Relaxed structures: NbMo15

One point defect at a time was put into NbMo15: Mo vacancy (site 4 of 4); B interstitial. The perfect cell has 32 atoms. Its lattice was held, and the atoms relaxed.

NbMo15 (Pm-3m), relaxed in r2SCAN+D3(BJ)-ATM:
{"group": "Pm-3m", "cell": {"a": 6.3}, "sites": [["Mo", "1b", 0.5, 0.5, 0.5], ["Mo", "3c", 0, 0.5, 0.5], ["Mo", "3d", 0, 0, 0.5], ["Mo", "8g", 0.2512, 0.2512, 0.2512], ["Nb", "1a", 0, 0, 0]]}

A neutral Mo vacancy (site 4 of 4) in NbMo15 (Pm-3m), 32-atom cell, relaxed in r2SCAN:
{"group": "R3m", "cell": {"a": 8.932, "c": 21.88}, "sites": [["Mo", "3a", 0, 0, 0.1258], ["Mo", "3a", 0, 0, 0.2499], ["Mo", "3a", 0, 0, 0.3748], ["Mo", "3a", 0, 0, 0.6262], ["Mo", "3a", 0, 0, 0.7501], ["Mo", "9b", 0.0006, 0.5003, 0.7498], ["Mo", "9b", 0.0007, 0.5003, 0.3753], ["Mo", "9b", 0.0008, 0.5004, 0.0001], ["Mo", "9b", 0.0017, 0.5008, 0.8753], ["Mo", "9b", 0.0022, 0.5011, 0.5003], ["Mo", "9b", 0.1671, 0.3341, 0.583], ["Mo", "9b", 0.1671, 0.3342, 0.9574], ["Mo", "9b", 0.1694, 0.3388, 0.4593], ["Nb", "3a", 0, 0, 0.5], ["Nb", "3a", 0, 0, 0.997]]}

A neutral Mo vacancy (site 4 of 4) in NbMo15 (Pm-3m), 32-atom cell, relaxed in PBEsol:
{"group": "R3m", "cell": {"a": 8.87, "c": 21.726}, "sites": [["Mo", "3a", 0, 0, 0.1257], ["Mo", "3a", 0, 0, 0.25], ["Mo", "3a", 0, 0, 0.3748], ["Mo", "3a", 0, 0, 0.626], ["Mo", "3a", 0, 0, 0.7503], ["Mo", "9b", 0.0004, 0.5002, 0.7498], ["Mo", "9b", 0.0007, 0.5003, 0.3752], ["Mo", "9b", 0.0009, 0.5004, 0.0001], ["Mo", "9b", 0.0016, 0.5008, 0.8752], ["Mo", "9b", 0.0025, 0.5012, 0.5004], ["Mo", "9b", 0.167, 0.334, 0.9575], ["Mo", "9b", 0.1673, 0.3345, 0.583], ["Mo", "9b", 0.1692, 0.3384, 0.4593], ["Nb", "3a", 0, 0, 0.5], ["Nb", "3a", 0, 0, 0.997]]}

A neutral Mo vacancy (site 4 of 4) in NbMo15 (Pm-3m), 32-atom cell, relaxed in r2SCAN+D3(BJ)-ATM:
{"group": "R3m", "cell": {"a": 8.909, "c": 21.823}, "sites": [["Mo", "3a", 0, 0, 0.1258], ["Mo", "3a", 0, 0, 0.2499], ["Mo", "3a", 0, 0, 0.3748], ["Mo", "3a", 0, 0, 0.6261], ["Mo", "3a", 0, 0, 0.7503], ["Mo", "9b", 0.0006, 0.5003, 0.7498], ["Mo", "9b", 0.0007, 0.5003, 0.3752], ["Mo", "9b", 0.0008, 0.5004, 0.0001], ["Mo", "9b", 0.0016, 0.5008, 0.8753], ["Mo", "9b", 0.0025, 0.5013, 0.5004], ["Mo", "9b", 0.1671, 0.3341, 0.9574], ["Mo", "9b", 0.1673, 0.3346, 0.583], ["Mo", "9b", 0.1694, 0.3388, 0.4593], ["Nb", "3a", 0, 0, 0.5], ["Nb", "3a", 0, 0, 0.9968]]}

A neutral B interstitial in NbMo15 (Pm-3m), 32-atom cell, relaxed in r2SCAN:
{"group": "Imm2", "cell": {"a": 8.932, "b": 12.632, "c": 8.932}, "sites": [["B", "2b", 0, 0.5, 0.7445], ["Mo", "2a", 0, 0, 0.4975], ["Mo", "2b", 0, 0.5, 0.5004], ["Mo", "4c", 0.2474, 0.5, 0.7498], ["Mo", "4c", 0.2483, 0.5, 0.2499], ["Mo", "4d", 0, 0.1201, 0.7489], ["Mo", "4d", 0, 0.1251, 0.251], ["Mo", "4d", 0, 0.246, 0.0057], ["Mo", "4d", 0, 0.246, 0.495], ["Mo", "4d", 0, 0.3438, 0.7505], ["Mo", "4d", 0, 0.3744, 0.2511], ["Mo", "8e", 0.2454, 0.254, 0.2502], ["Mo", "8e", 0.2479, 0.3738, 0.5012], ["Mo", "8e", 0.2493, 0.126, 0.4996], ["Nb", "2a", 0, 0, 0.0023], ["Nb", "2b", 0, 0.5, 0.998]]}

A neutral B interstitial in NbMo15 (Pm-3m), 32-atom cell, relaxed in PBEsol:
{"group": "Imm2", "cell": {"a": 8.87, "b": 12.544, "c": 8.87}, "sites": [["B", "2a", 0, 0, 0.7445], ["Mo", "2a", 0, 0, 0.5009], ["Mo", "2b", 0, 0.5, 0.4971], ["Mo", "4c", 0.2468, 0, 0.7497], ["Mo", "4c", 0.2479, 0, 0.2499], ["Mo", "4d", 0, 0.1254, 0.2509], ["Mo", "4d", 0, 0.157, 0.7506], ["Mo", "4d", 0, 0.2541, 0.4948], ["Mo", "4d", 0, 0.2541, 0.006], ["Mo", "4d", 0, 0.3751, 0.2508], ["Mo", "4d", 0, 0.3803, 0.7491], ["Mo", "8e", 0.245, 0.2459, 0.2503], ["Mo", "8e", 0.248, 0.1262, 0.5012], ["Mo", "8e", 0.2496, 0.374, 0.4995], ["Nb", "2a", 0, 0, 0.9977], ["Nb", "2b", 0, 0.5, 0.0026]]}

A neutral B interstitial in NbMo15 (Pm-3m), 32-atom cell, relaxed in r2SCAN+D3(BJ)-ATM:
{"group": "Imm2", "cell": {"a": 8.909, "b": 12.6, "c": 8.909}, "sites": [["B", "2b", 0, 0.5, 0.7444], ["Mo", "2a", 0, 0, 0.4975], ["Mo", "2b", 0, 0.5, 0.5003], ["Mo", "4c", 0.2475, 0.5, 0.7498], ["Mo", "4c", 0.2482, 0.5, 0.2499], ["Mo", "4d", 0, 0.1201, 0.7489], ["Mo", "4d", 0, 0.125, 0.251], ["Mo", "4d", 0, 0.246, 0.0057], ["Mo", "4d", 0, 0.246, 0.495], ["Mo", "4d", 0, 0.3438, 0.7505], ["Mo", "4d", 0, 0.3745, 0.2511], ["Mo", "8e", 0.2453, 0.254, 0.2503], ["Mo", "8e", 0.248, 0.3739, 0.5012], ["Mo", "8e", 0.2494, 0.126, 0.4995], ["Nb", "2a", 0, 0, 0.0023], ["Nb", "2b", 0, 0.5, 0.9981]]}
